Relaxed structures from a DFT study of interstitial Co in SiC (P63mc)

They can include metastable forms and reference structures, such as a clean host or a free molecule. Learned potentials proposed many of the starting structures, and made any amorphous part.

A periodic cell (C200CoSi200, charge +1, net moment 2 μB), relaxed in DD-r2SCAN (15.1% exact exchange):
401
Lattice="15.3472 0 0 -7.6736 13.2911 0 0 0 20.0951" pbc="T T T"
Si 10.743 2.66 -0.002
Si -3.071 5.316 -0.002
Si 9.209 5.316 -0.002
C 3.069 5.236 1.847
C -0.071 10.674 1.847
C 6.209 10.674 1.847
C 0.008 0.008 1.879
C 3.069 0 1.88
C 6.13 0.008 1.879
C 9.205 0.003 1.885
C 12.28 0.003 1.885
C 1.532 2.647 1.879
C 4.606 2.647 1.879
C -1.535 2.658 1.883
C 7.673 2.658 1.883
C 10.743 2.659 1.884
C -3.07 5.317 1.884
C -0.001 5.313 1.885
C 6.139 5.313 1.885
C 9.208 5.317 1.884
C -4.605 7.976 1.883
C -1.539 7.976 1.885
C 1.525 7.97 1.889
C 4.613 7.97 1.889
C 7.677 7.976 1.885
C -6.128 10.637 1.879
C -3.081 10.637 1.879
C 3.069 10.644 1.889
Si 0 1.772 2.511
Si 3.069 1.767 2.511
Si 6.138 1.772 2.511
Si 9.208 1.777 2.513
Si 12.277 1.777 2.513
Si -1.539 4.428 2.513
Si 1.518 4.402 2.512
Si 4.62 4.402 2.512
Si 7.677 4.428 2.513
Si 10.743 4.431 2.513
Si 3.069 6.931 2.451
Si -3.074 7.087 2.513
Si -0.014 7.081 2.519
Si 6.151 7.081 2.519
Si 9.212 7.087 2.513
Si -4.605 9.747 2.511
Si -1.569 9.747 2.512
Si 7.707 9.747 2.512
Si 1.398 9.826 2.451
Si 4.74 9.826 2.451
Si -6.135 12.408 2.511
Si -3.074 12.408 2.511
Si -0.017 12.434 2.512
Si 3.069 12.42 2.519
Si 6.155 12.434 2.512
Co 3.069 8.861 3.318
C -0.001 1.773 4.402
C 3.069 1.771 4.402
C 6.138 1.773 4.402
C 9.207 1.775 4.403
C 12.278 1.775 4.403
C -1.537 4.429 4.403
C 1.533 4.425 4.401
C 4.605 4.425 4.401
C 7.675 4.429 4.403
C 10.743 4.431 4.403
C -3.073 7.088 4.403
C -0.013 7.082 4.407
C 3.069 7.055 4.422
C 6.151 7.082 4.407
C 9.21 7.088 4.403
C -4.605 9.747 4.402
C -1.54 9.749 4.401
C 7.678 9.749 4.401
C 1.505 9.764 4.422
C 4.633 9.764 4.422
C -6.138 12.406 4.402
C -3.071 12.406 4.402
C -0.005 12.409 4.401
C 3.069 12.419 4.407
C 6.142 12.409 4.401
Si 0.005 0.003 5.027
Si 3.069 0 5.026
Si 6.133 0.003 5.027
Si 9.202 0.009 5.028
Si 12.283 0.009 5.028
Si -1.535 2.658 5.026
Si 1.534 2.653 5.027
Si 4.604 2.653 5.027
Si 7.673 2.658 5.026
Si 10.743 2.66 5.026
Si -0.005 5.307 5.028
Si 3.069 5.295 5.035
Si 6.143 5.307 5.028
Si 9.209 5.316 5.026
Si 12.276 5.316 5.026
Si -4.605 7.975 5.026
Si -1.546 7.976 5.028
Si 7.684 7.976 5.028
Si -6.134 10.636 5.027
Si -3.075 10.636 5.027
Si -0.02 10.644 5.035
Si 6.158 10.644 5.035
Si 1.493 7.951 5.065
Si 4.645 7.951 5.065
Si 3.069 10.681 5.065
C 0 0.001 6.909
C 3.069 0 6.908
C 6.137 0.001 6.909
C 9.206 0.001 6.91
C 12.279 0.001 6.91
C -1.535 2.658 6.908
C 1.534 2.657 6.909
C 4.604 2.657 6.909
C 7.673 2.658 6.908
C 10.743 2.659 6.908
C -3.07 5.317 6.908
C 0 5.315 6.91
C 3.069 5.312 6.913
C 6.138 5.315 6.91
C 9.208 5.317 6.908
C -4.605 7.975 6.908
C -1.537 7.976 6.91
C 1.531 7.973 6.925
C 4.606 7.973 6.925
C 7.675 7.976 6.91
C -6.138 10.634 6.909
C -3.071 10.634 6.909
C -0.005 10.636 6.913
C 3.069 10.636 6.925
C 6.143 10.636 6.913
Si 1.535 0.886 7.54
Si 4.603 0.886 7.54
Si 7.671 0.888 7.54
Si 10.743 0.888 7.54
Si 13.814 0.888 7.54
Si -0.001 3.542 7.54
Si 3.069 3.539 7.543
Si 6.139 3.542 7.54
Si 9.208 3.545 7.539
Si 12.277 3.545 7.539
Si -1.537 6.202 7.54
Si 1.533 6.194 7.547
Si 4.605 6.194 7.547
Si 7.675 6.202 7.54
Si 10.743 6.203 7.539
Si -3.072 8.862 7.54
Si -0.008 8.864 7.547
Si 3.069 8.861 7.548
Si 6.146 8.864 7.547
Si 9.21 8.862 7.54
Si -4.605 11.52 7.54
Si -1.54 11.522 7.543
Si 1.528 11.525 7.547
Si 4.61 11.525 7.547
Si 7.678 11.522 7.543
C 1.534 0.886 9.427
C 4.604 0.886 9.427
C 7.673 0.887 9.428
C 10.743 0.886 9.428
C 13.812 0.887 9.428
C -0.001 3.544 9.428
C 3.069 3.543 9.429
C 6.138 3.544 9.428
C 9.208 3.545 9.427
C 12.277 3.545 9.427
C -1.535 6.203 9.428
C 1.534 6.201 9.431
C 4.604 6.201 9.431
C 7.673 6.203 9.428
C 10.743 6.203 9.427
C -3.07 8.861 9.428
C -0.002 8.862 9.431
C 3.069 8.861 9.431
C 6.14 8.862 9.431
C 9.208 8.861 9.428
C -4.605 11.519 9.427
C -1.536 11.52 9.429
C 1.533 11.52 9.431
C 4.605 11.52 9.431
C 7.674 11.52 9.429
Si 0 0.001 10.05
Si 3.069 0 10.049
Si 6.138 0.001 10.05
Si -1.536 2.659 10.049
Si 1.534 2.658 10.05
Si 4.604 2.658 10.05
Si 7.674 2.659 10.049
Si 10.743 2.659 10.049
Si -3.07 5.316 10.049
Si 9.208 5.317 10.049
Si -4.605 7.974 10.049
Si -6.138 10.633 10.05
Si -3.071 10.633 10.05
Si 9.207 0.002 10.051
Si 12.278 0.002 10.051
Si -0.002 5.315 10.051
Si 3.069 5.315 10.053
Si 6.14 5.316 10.051
Si -1.537 7.974 10.051
Si 1.533 7.974 10.052
Si 4.605 7.974 10.052
Si 7.675 7.974 10.051
Si -0.002 10.634 10.053
Si 3.069 10.635 10.052
Si 6.14 10.634 10.053
C -0.001 0.001 11.932
C 3.069 0 11.931
C 6.139 0.001 11.932
C 9.208 0.001 11.933
C 12.277 0.001 11.933
C -1.536 2.659 11.932
C 1.534 2.659 11.932
C 4.604 2.659 11.932
C 7.674 2.659 11.932
C 10.743 2.659 11.932
C -3.07 5.317 11.932
C -0.001 5.317 11.933
C 3.069 5.317 11.934
C 6.139 5.317 11.933
C 9.208 5.317 11.932
C -4.605 7.974 11.932
C -1.536 7.975 11.933
C 1.534 7.975 11.934
C 4.604 7.975 11.934
C 7.673 7.975 11.933
C -6.139 10.633 11.932
C -3.07 10.633 11.932
C -0.001 10.633 11.934
C 3.069 10.633 11.934
C 6.139 10.633 11.934
Si -0.001 1.773 12.559
Si 3.069 1.772 12.559
Si 6.139 1.773 12.559
Si 9.208 1.773 12.561
Si 12.277 1.773 12.561
Si -1.536 4.431 12.561
Si 1.534 4.43 12.561
Si 4.604 4.43 12.561
Si 7.674 4.431 12.561
Si 10.743 4.431 12.56
Si -3.07 7.088 12.561
Si -0.001 7.089 12.561
Si 3.069 7.089 12.561
Si 6.139 7.089 12.561
Si 9.208 7.088 12.561
Si -4.605 9.746 12.559
Si -1.536 9.747 12.561
Si 1.534 9.747 12.561
Si 4.604 9.747 12.561
Si 7.674 9.747 12.561
Si -6.139 12.405 12.559
Si -3.07 12.405 12.559
Si -0.001 12.406 12.561
Si 3.069 12.406 12.561
Si 6.138 12.406 12.561
C -0.001 1.773 14.448
C 3.069 1.773 14.448
C 6.139 1.773 14.448
C -4.605 9.746 14.448
C -6.14 12.405 14.448
C -3.07 12.405 14.448
C 9.208 1.773 14.451
C 12.277 1.773 14.451
C -1.536 4.431 14.451
C 1.534 4.431 14.45
C 4.604 4.431 14.45
C 7.673 4.431 14.451
C 10.743 4.431 14.451
C -3.07 7.089 14.451
C -0.001 7.089 14.451
C 3.069 7.089 14.451
C 6.138 7.089 14.451
C 9.208 7.089 14.451
C -1.535 9.747 14.45
C 1.534 9.747 14.451
C 4.604 9.747 14.451
C 7.673 9.747 14.45
C 0 12.406 14.45
C 3.069 12.405 14.451
C 6.138 12.406 14.45
Si 0 0.002 15.066
Si 3.069 0 15.067
Si 6.138 0.002 15.066
Si 9.208 0.001 15.069
Si 12.277 0.001 15.069
Si -1.536 2.659 15.069
Si 1.533 2.658 15.066
Si 4.605 2.658 15.066
Si 7.673 2.659 15.069
Si 10.743 2.659 15.07
Si -3.07 5.317 15.07
Si -0.001 5.316 15.069
Si 3.069 5.316 15.068
Si 6.139 5.316 15.069
Si 9.208 5.317 15.07
Si -4.605 7.975 15.069
Si -1.536 7.975 15.069
Si 1.534 7.975 15.069
Si 4.604 7.975 15.069
Si 7.674 7.975 15.069
Si -6.138 10.633 15.066
Si -3.071 10.633 15.066
Si -0.001 10.634 15.068
Si 3.069 10.634 15.069
Si 6.139 10.634 15.068
C 0 0.002 16.95
C 3.069 0 16.951
C 6.138 0.002 16.95
C 9.208 0.001 16.955
C 12.277 0.001 16.955
C -1.536 2.659 16.955
C 1.533 2.658 16.95
C 4.605 2.658 16.95
C 7.673 2.659 16.955
C 10.743 2.659 16.956
C -3.07 5.317 16.956
C -0.001 5.317 16.955
C 3.069 5.316 16.955
C 6.139 5.317 16.955
C 9.208 5.317 16.956
C -4.605 7.975 16.955
C -1.536 7.975 16.955
C 1.534 7.975 16.956
C 4.604 7.975 16.956
C 7.674 7.975 16.955
C -6.138 10.632 16.95
C -3.072 10.632 16.95
C -0.001 10.634 16.955
C 3.069 10.633 16.956
C 6.139 10.634 16.955
Si 1.535 0.886 17.577
Si 4.603 0.886 17.577
Si 7.673 0.887 17.58
Si 10.743 0.887 17.582
Si 13.812 0.887 17.58
Si -0.001 3.544 17.58
Si 3.069 3.538 17.571
Si 6.139 3.544 17.58
Si 9.208 3.545 17.582
Si 12.277 3.545 17.582
Si -1.536 6.202 17.582
Si 1.533 6.202 17.578
Si 4.605 6.202 17.578
Si 7.674 6.202 17.582
Si 10.743 6.203 17.582
Si -3.071 8.861 17.58
Si -0.002 8.86 17.578
Si 3.069 8.861 17.579
Si 6.14 8.86 17.578
Si 9.209 8.861 17.58
Si -4.605 11.52 17.577
Si -1.541 11.522 17.571
Si 1.534 11.521 17.578
Si 4.604 11.521 17.578
Si 7.679 11.522 17.571
C 1.535 0.886 19.468
C 4.602 0.886 19.468
C 7.672 0.887 19.472
C 10.743 0.886 19.474
C 13.813 0.887 19.472
C 0 3.544 19.472
C 3.069 3.532 19.459
C 6.138 3.544 19.472
C 9.208 3.545 19.474
C 12.277 3.545 19.474
C -1.535 6.203 19.474
C 1.535 6.201 19.473
C 4.603 6.201 19.473
C 7.673 6.203 19.474
C 10.743 6.203 19.474
C -3.07 8.862 19.472
C -0.002 8.862 19.473
C 3.069 8.861 19.476
C 6.14 8.862 19.473
C 9.208 8.862 19.472
C -4.605 11.521 19.468
C -1.547 11.526 19.459
C 1.532 11.52 19.473
C 4.606 11.52 19.473
C 7.684 11.526 19.459
Si 0.003 0.004 20.087
Si 3.069 0 20.089
Si 6.135 0.004 20.087
Si 9.207 0.004 20.092
Si 12.278 0.004 20.092
Si -1.536 2.659 20.092
Si 1.533 2.654 20.087
Si 4.605 2.654 20.087
Si 7.674 2.659 20.092
Si -0.003 5.314 20.092
Si 3.069 5.295 20.059
Si 6.141 5.314 20.092
Si -4.605 7.974 20.092
Si -1.539 7.974 20.092
Si 1.534 7.975 20.085
Si 4.604 7.975 20.085
Si 7.676 7.974 20.092
Si -6.134 10.634 20.087
Si -3.075 10.634 20.087
Si -0.019 10.644 20.058
Si 3.069 10.633 20.085
Si 6.157 10.644 20.058

A periodic cell (C200CoSi200, charge -1), relaxed in DD-r2SCAN (15.1% exact exchange):
401
Lattice="15.3472 0 0 -7.6736 13.2911 0 0 0 20.0951" pbc="T T T"
Si 6.141 0.001 0.005
Si 9.208 0.001 0.001
Si 12.275 0.001 0.005
Si -1.528 2.654 0.002
Si 4.596 2.654 0.002
Si 7.672 2.659 0
Si 10.744 2.659 0
Si -3.069 5.316 0
Si -0.002 5.319 0.005
Si 3.07 5.319 0.005
Si 6.138 5.316 0
Si 9.208 5.317 -0.001
Si -4.605 7.976 0
Si -1.536 7.975 0.001
Si 1.534 7.974 0.002
Si 4.605 7.975 0.001
Si 7.674 7.976 0
Si -6.139 10.642 0.002
Si -3.069 10.631 0.005
Si -0.001 10.633 0.002
Si 3.069 10.634 0.002
Si 6.137 10.631 0.005
Co 1.534 0.887 1.275
C 9.208 0 1.885
C 4.62 2.668 1.882
C 7.676 2.659 1.884
C 10.739 2.659 1.884
C 13.795 2.668 1.882
C 1.534 2.767 1.926
C -3.072 5.319 1.884
C -0.005 5.335 1.888
C 3.074 5.335 1.888
C 6.14 5.319 1.884
C 9.208 5.317 1.884
C -4.603 7.972 1.884
C -1.535 7.975 1.885
C 1.534 7.978 1.887
C 4.603 7.975 1.885
C 7.672 7.972 1.884
C -3.057 10.62 1.888
C 0.002 10.632 1.887
C 3.066 10.632 1.887
C 6.125 10.62 1.888
C 9.208 10.614 1.882
C -4.511 13.237 1.926
C 7.579 13.237 1.926
C -1.517 13.287 1.888
C 4.586 13.287 1.888
Si -0.033 1.792 2.541
Si 3.102 1.791 2.541
Si 6.142 1.768 2.511
Si 9.208 1.772 2.511
Si 12.274 1.768 2.511
Si -1.533 4.436 2.511
Si 4.602 4.436 2.511
Si 7.673 4.431 2.51
Si 10.743 4.431 2.51
Si 1.534 4.452 2.52
Si -3.07 7.089 2.511
Si -0.003 7.094 2.513
Si 3.072 7.094 2.513
Si 6.138 7.089 2.511
Si 9.208 7.09 2.51
Si -4.599 9.746 2.511
Si -1.532 9.742 2.513
Si 1.534 9.747 2.513
Si 4.6 9.742 2.513
Si 7.668 9.746 2.511
Si -6.139 12.367 2.541
Si -3.052 12.395 2.52
Si 0.005 12.405 2.513
Si 3.063 12.405 2.513
Si 6.12 12.395 2.52
C -0.004 1.775 4.422
C 3.073 1.775 4.422
C 6.139 1.771 4.405
C 9.208 1.772 4.403
C 12.276 1.771 4.405
C -1.534 4.432 4.405
C 1.534 4.449 4.414
C 4.603 4.432 4.405
C 7.673 4.431 4.403
C 10.743 4.431 4.403
C -3.07 7.089 4.403
C -0.001 7.093 4.406
C 3.07 7.093 4.406
C 6.138 7.089 4.403
C 9.208 7.089 4.403
C -4.603 9.747 4.405
C -1.532 9.744 4.406
C 1.534 9.747 4.405
C 4.601 9.744 4.406
C 7.671 9.747 4.405
C -6.139 12.401 4.422
C -3.054 12.396 4.414
C 0.003 12.404 4.406
C 3.065 12.404 4.406
C 6.123 12.396 4.414
Si 9.208 0 5.024
Si -1.536 2.659 5.028
Si 1.534 2.667 5.018
Si 4.605 2.659 5.028
Si 7.672 2.658 5.022
Si 10.743 2.658 5.022
Si -3.069 5.317 5.022
Si 0 5.321 5.026
Si 3.068 5.321 5.026
Si 6.137 5.317 5.022
Si 9.208 5.317 5.021
Si -4.604 7.976 5.022
Si -1.535 7.975 5.024
Si 1.534 7.976 5.024
Si 4.603 7.975 5.024
Si 7.673 7.976 5.022
Si -6.139 10.632 5.028
Si -3.066 10.632 5.026
Si 0 10.633 5.024
Si 3.068 10.633 5.024
Si 6.134 10.632 5.026
Si -4.597 13.287 5.018
Si -1.532 13.289 5.026
Si 4.6 13.289 5.026
Si 7.666 13.287 5.018
C 3.071 -0.001 6.909
C 6.141 0.001 6.912
C 9.208 0.001 6.91
C 12.274 0.001 6.912
C 15.344 -0.001 6.909
C 1.534 2.662 6.909
C 4.606 2.66 6.913
C 7.674 2.659 6.909
C 10.742 2.659 6.909
C 13.809 2.66 6.913
C -3.071 5.317 6.909
C -0.003 5.319 6.912
C 3.071 5.319 6.912
C 6.139 5.317 6.908
C 9.208 5.317 6.908
C -4.605 7.974 6.909
C -1.536 7.975 6.91
C 1.534 7.975 6.91
C 4.604 7.975 6.91
C 7.673 7.974 6.909
C -3.069 10.63 6.912
C 0 10.633 6.91
C 3.069 10.633 6.91
C 6.138 10.63 6.912
C 9.208 10.63 6.913
Si 1.534 0.886 7.531
Si 4.604 0.886 7.536
Si 7.674 0.887 7.537
Si 10.742 0.887 7.537
Si 13.812 0.886 7.536
Si 0 3.545 7.536
Si 3.069 3.545 7.536
Si 6.139 3.545 7.537
Si 9.208 3.545 7.535
Si 12.276 3.545 7.537
Si -1.536 6.203 7.537
Si 1.534 6.203 7.536
Si 4.605 6.203 7.537
Si 7.673 6.203 7.535
Si 10.742 6.203 7.535
Si -3.07 8.86 7.537
Si -0.001 8.861 7.536
Si 3.069 8.861 7.536
Si 6.139 8.86 7.537
Si 9.208 8.86 7.537
Si -4.604 11.519 7.536
Si -1.535 11.519 7.536
Si 1.534 11.52 7.536
Si 4.604 11.519 7.537
Si 7.673 11.519 7.536
C 1.534 0.886 9.424
C 4.605 0.887 9.427
C 7.674 0.887 9.428
C 10.742 0.887 9.428
C 13.811 0.887 9.427
C -0.001 3.545 9.427
C 3.07 3.545 9.427
C 6.14 3.546 9.428
C 9.208 3.545 9.427
C 12.276 3.545 9.428
C -1.537 6.203 9.428
C 1.534 6.203 9.427
C 4.605 6.203 9.428
C 7.674 6.203 9.427
C 10.742 6.203 9.426
C -3.07 8.86 9.428
C -0.001 8.861 9.427
C 3.069 8.861 9.427
C 6.139 8.86 9.428
C 9.208 8.86 9.428
C -4.605 11.518 9.427
C -1.535 11.519 9.427
C 1.534 11.52 9.427
C 4.603 11.519 9.427
C 7.673 11.518 9.427
Si 0 0.001 10.044
Si 3.069 0 10.044
Si 6.139 0.001 10.046
Si 9.208 0.001 10.048
Si 12.277 0.001 10.046
Si -1.536 2.659 10.046
Si 1.534 2.658 10.044
Si 4.604 2.659 10.046
Si 7.674 2.659 10.048
Si 10.742 2.659 10.048
Si -3.071 5.317 10.048
Si -0.001 5.317 10.046
Si 3.07 5.317 10.046
Si 6.139 5.317 10.048
Si 9.208 5.317 10.047
Si -4.605 7.974 10.048
Si -1.536 7.975 10.048
Si 1.534 7.975 10.047
Si 4.604 7.975 10.048
Si 7.673 7.974 10.048
Si -6.139 10.633 10.046
Si -3.07 10.633 10.046
Si -0.001 10.633 10.047
Si 3.069 10.633 10.047
Si 6.139 10.633 10.046
C -0.001 0 11.927
C 3.069 0 11.927
C 6.14 0.001 11.929
C 9.208 0 11.931
C 12.276 0.001 11.929
C -1.536 2.659 11.929
C 1.534 2.659 11.927
C 4.605 2.659 11.929
C 7.674 2.659 11.931
C 10.742 2.659 11.931
C -3.071 5.317 11.931
C -0.001 5.318 11.929
C 3.07 5.318 11.929
C 6.139 5.317 11.932
C 9.208 5.317 11.932
C -4.605 7.974 11.931
C -1.535 7.975 11.931
C 1.534 7.975 11.931
C 4.604 7.975 11.931
C 7.673 7.974 11.931
C -6.139 10.632 11.929
C -3.07 10.632 11.929
C 0 10.633 11.931
C 3.069 10.633 11.931
C 6.138 10.632 11.929
Si -0.001 1.773 12.556
Si 3.069 1.773 12.556
Si 6.139 1.772 12.559
Si 9.208 1.772 12.561
Si 12.277 1.772 12.559
Si -1.535 4.431 12.559
Si 1.534 4.432 12.556
Si 4.604 4.431 12.559
Si 7.673 4.431 12.561
Si 10.742 4.431 12.561
Si -3.07 7.089 12.561
Si -0.001 7.089 12.56
Si 3.069 7.089 12.56
Si 6.138 7.089 12.561
Si 9.208 7.089 12.561
Si -4.604 9.747 12.559
Si -1.535 9.747 12.56
Si 1.534 9.747 12.56
Si 4.603 9.747 12.56
Si 7.673 9.747 12.559
Si -6.139 12.405 12.556
Si -3.069 12.405 12.556
Si 0 12.405 12.56
Si 3.069 12.405 12.56
Si 6.137 12.405 12.556
C -0.001 1.773 14.442
C 3.07 1.773 14.442
C 6.139 1.772 14.447
C 9.208 1.772 14.45
C 12.276 1.772 14.447
C -1.535 4.432 14.447
C 1.534 4.435 14.441
C 4.604 4.432 14.447
C 7.673 4.431 14.45
C 10.742 4.431 14.45
C -3.07 7.089 14.45
C -0.001 7.09 14.448
C 3.069 7.09 14.448
C 6.138 7.089 14.45
C 9.208 7.089 14.45
C -4.604 9.747 14.447
C -1.534 9.747 14.448
C 1.534 9.747 14.45
C 4.603 9.747 14.448
C 7.672 9.747 14.447
C -6.139 12.404 14.442
C -3.067 12.403 14.441
C 0 12.405 14.448
C 3.068 12.405 14.448
C 6.135 12.403 14.441
Si 6.139 -0.001 15.069
Si 9.208 0 15.072
Si 12.277 -0.001 15.069
Si -1.535 2.658 15.068
Si 1.534 2.662 15.062
Si 4.603 2.658 15.068
Si 7.673 2.658 15.072
Si 10.743 2.658 15.072
Si -3.069 5.317 15.072
Si 0 5.318 15.069
Si 3.068 5.318 15.069
Si 6.138 5.317 15.072
Si 9.208 5.317 15.072
Si -4.604 7.976 15.072
Si -1.535 7.975 15.072
Si 1.534 7.975 15.072
Si 4.603 7.975 15.072
Si 7.673 7.976 15.072
Si -6.139 10.634 15.068
Si -3.069 10.633 15.069
Si 0 10.633 15.072
Si 3.069 10.633 15.072
Si 6.137 10.633 15.069
Si -4.601 13.29 15.062
Si 7.67 13.29 15.062
C -1.536 2.659 16.947
C 1.534 2.665 16.933
C 4.605 2.659 16.947
C -6.139 10.632 16.947
C -4.6 13.288 16.933
C 7.668 13.288 16.933
C 6.14 0 16.951
C 9.208 0 16.954
C 12.276 0 16.951
C 7.673 2.658 16.954
C 10.743 2.658 16.954
C -3.07 5.317 16.954
C -0.001 5.319 16.951
C 3.069 5.319 16.951
C 6.138 5.317 16.954
C 9.208 5.317 16.955
C -4.605 7.975 16.954
C -1.535 7.975 16.954
C 1.534 7.975 16.955
C 4.603 7.975 16.954
C 7.673 7.975 16.954
C -3.068 10.632 16.951
C 0 10.633 16.955
C 3.069 10.633 16.955
C 6.137 10.632 16.951
Si 1.534 0.886 17.559
Si 4.603 0.887 17.578
Si 7.672 0.886 17.585
Si 10.743 0.886 17.585
Si 13.813 0.887 17.578
Si 0 3.544 17.578
Si 3.069 3.544 17.578
Si 6.137 3.544 17.585
Si 9.208 3.544 17.585
Si 12.279 3.544 17.585
Si -1.534 6.203 17.585
Si 1.534 6.202 17.585
Si 4.603 6.203 17.585
Si 7.673 6.203 17.585
Si 10.743 6.203 17.585
Si -3.07 8.862 17.585
Si -0.001 8.861 17.585
Si 3.069 8.861 17.585
Si 6.138 8.862 17.585
Si 9.208 8.863 17.585
Si -4.606 11.52 17.578
Si -1.536 11.52 17.585
Si 1.534 11.519 17.585
Si 4.605 11.52 17.585
Si 7.674 11.52 17.578
C 1.534 0.886 19.364
C 4.619 0.889 19.463
C 7.676 0.886 19.473
C 10.74 0.886 19.473
C 13.797 0.889 19.463
C 6.137 3.544 19.473
C 9.208 3.545 19.473
C 12.278 3.544 19.473
C -0.011 3.556 19.463
C 3.079 3.556 19.463
C -1.536 6.205 19.473
C 1.534 6.204 19.475
C 4.605 6.205 19.473
C 7.673 6.203 19.473
C 10.742 6.203 19.473
C -3.068 8.859 19.473
C 0 8.861 19.475
C 3.069 8.861 19.475
C 6.137 8.859 19.473
C 9.208 8.862 19.473
C -4.6 11.505 19.463
C -1.534 11.519 19.474
C 1.534 11.519 19.475
C 4.603 11.519 19.474
C 7.668 11.505 19.463
Si 1.534 2.693 20.072
Si -4.575 13.274 20.072
Si 7.643 13.274 20.072
